Relaxed structures: Pd(111) on Hf-ended SrHfO3(010) (orthorhombic perovskite structure)

The metal film is strained to fit the substrate, and the learned potential PET-MAD placed it. DFT then relaxed the substrate's upper half and the film's two nearest planes, with the rest of the film rigid.

The substrate's slab alone (12 Hf, 36 O and 12 Sr atoms), relaxed in r2SCAN+rVV10:
60
Lattice="5.7537 5.781 0 -11.5074 5.781 0 0 0 26.2722" pbc="T T F"
O -0.382 3.041 5.5
O -8.248 5.931 5.5
O -2.494 5.931 5.5
O 3.26 5.931 5.5
O -6.136 8.822 5.5
O -0.382 8.822 5.5
Sr -2.777 2.668 5.641
Sr -5.853 5.559 5.641
Sr -0.099 5.559 5.641
Sr -8.531 8.449 5.641
Sr -2.777 8.449 5.641
Sr -5.853 11.34 5.641
O -4.088 4.096 7.228
O 1.665 4.096 7.228
O -10.296 6.987 7.228
O -4.542 6.987 7.228
O 1.212 6.987 7.228
O -4.088 9.878 7.228
Hf 0.007 2.865 7.483
Hf -8.637 5.756 7.483
Hf -2.884 5.756 7.483
Hf 2.87 5.756 7.483
Hf -5.747 8.646 7.483
Hf 0.007 8.646 7.483
O -1.626 1.633 7.822
O -7.004 4.524 7.822
O -1.251 4.524 7.822
O 4.503 4.524 7.822
O -7.38 7.414 7.822
O -1.626 7.414 7.822
O -5.369 2.862 9.562
O 0.384 2.862 9.562
O -9.018 5.752 9.561
O -3.264 5.752 9.561
O 2.49 5.752 9.561
O -5.369 8.643 9.562
Sr -0.06 0.102 9.686
Sr -2.82 2.993 9.685
Sr 2.934 2.993 9.685
Sr -5.814 5.883 9.686
Sr -0.06 5.884 9.686
Sr -2.82 8.774 9.685
O -1.487 1.512 11.303
O -7.15 4.402 11.305
O -1.396 4.402 11.305
O 4.358 4.402 11.305
O -7.241 7.293 11.303
O -1.487 7.293 11.303
Hf -5.697 2.924 11.493
Hf 0.057 2.924 11.493
Hf -8.693 5.814 11.493
Hf -2.94 5.814 11.493
Hf 2.814 5.814 11.493
Hf -5.697 8.705 11.493
O 1.364 1.398 11.789
O -4.248 4.29 11.788
O 1.505 4.29 11.788
O -4.39 7.179 11.789
O 1.364 7.179 11.789
O -4.248 10.071 11.788

The strained film alone (60 Pd atoms), relaxed in r2SCAN+rVV10:
60
Lattice="5.7537 5.781 0 -11.5074 5.781 0 0 0 26.2722" pbc="T T F"
Pd 0.781 2.183 14.036
Pd -1.904 2.954 14.036
Pd -4.59 3.725 14.036
Pd 2.699 4.11 14.036
Pd -7.275 4.496 14.036
Pd 0.014 4.881 14.036
Pd -9.96 5.267 14.036
Pd -2.672 5.652 14.036
Pd 4.616 6.037 14.036
Pd -5.357 6.423 14.036
Pd 1.931 6.808 14.036
Pd -8.042 7.194 14.036
Pd -0.754 7.579 14.036
Pd -3.439 8.35 14.036
Pd -6.124 9.121 14.036
Pd -0.799 1.833 16.284
Pd -3.484 2.604 16.284
Pd -6.17 3.375 16.284
Pd 1.119 3.76 16.284
Pd -1.567 4.531 16.284
Pd -4.252 5.302 16.284
Pd 3.036 5.687 16.284
Pd -6.937 6.073 16.284
Pd 0.351 6.458 16.284
Pd -9.622 6.843 16.284
Pd -2.334 7.229 16.284
Pd -5.019 8 16.284
Pd -7.704 8.771 16.284
Pd -3.101 9.927 16.284
Pd -5.786 10.697 16.284
Pd 0.313 0.708 18.5
Pd -2.372 1.478 18.5
Pd 2.231 2.635 18.5
Pd -0.455 3.405 18.5
Pd -3.14 4.176 18.5
Pd 4.148 4.562 18.5
Pd -5.825 4.947 18.5
Pd 1.463 5.332 18.5
Pd -8.51 5.718 18.5
Pd -1.222 6.103 18.5
Pd -3.907 6.874 18.5
Pd -6.592 7.645 18.5
Pd 0.696 8.03 18.5
Pd -1.989 8.801 18.5
Pd -4.674 9.572 18.5
Pd 0.696 2.249 20.747
Pd -1.989 3.02 20.747
Pd -4.674 3.791 20.747
Pd 2.614 4.176 20.747
Pd -7.359 4.562 20.747
Pd -0.071 4.947 20.747
Pd -10.044 5.332 20.747
Pd -2.756 5.718 20.747
Pd 4.532 6.103 20.747
Pd -5.441 6.489 20.747
Pd 1.847 6.874 20.747
Pd -8.126 7.259 20.747
Pd -0.838 7.645 20.747
Pd -3.523 8.416 20.747
Pd -6.208 9.187 20.747
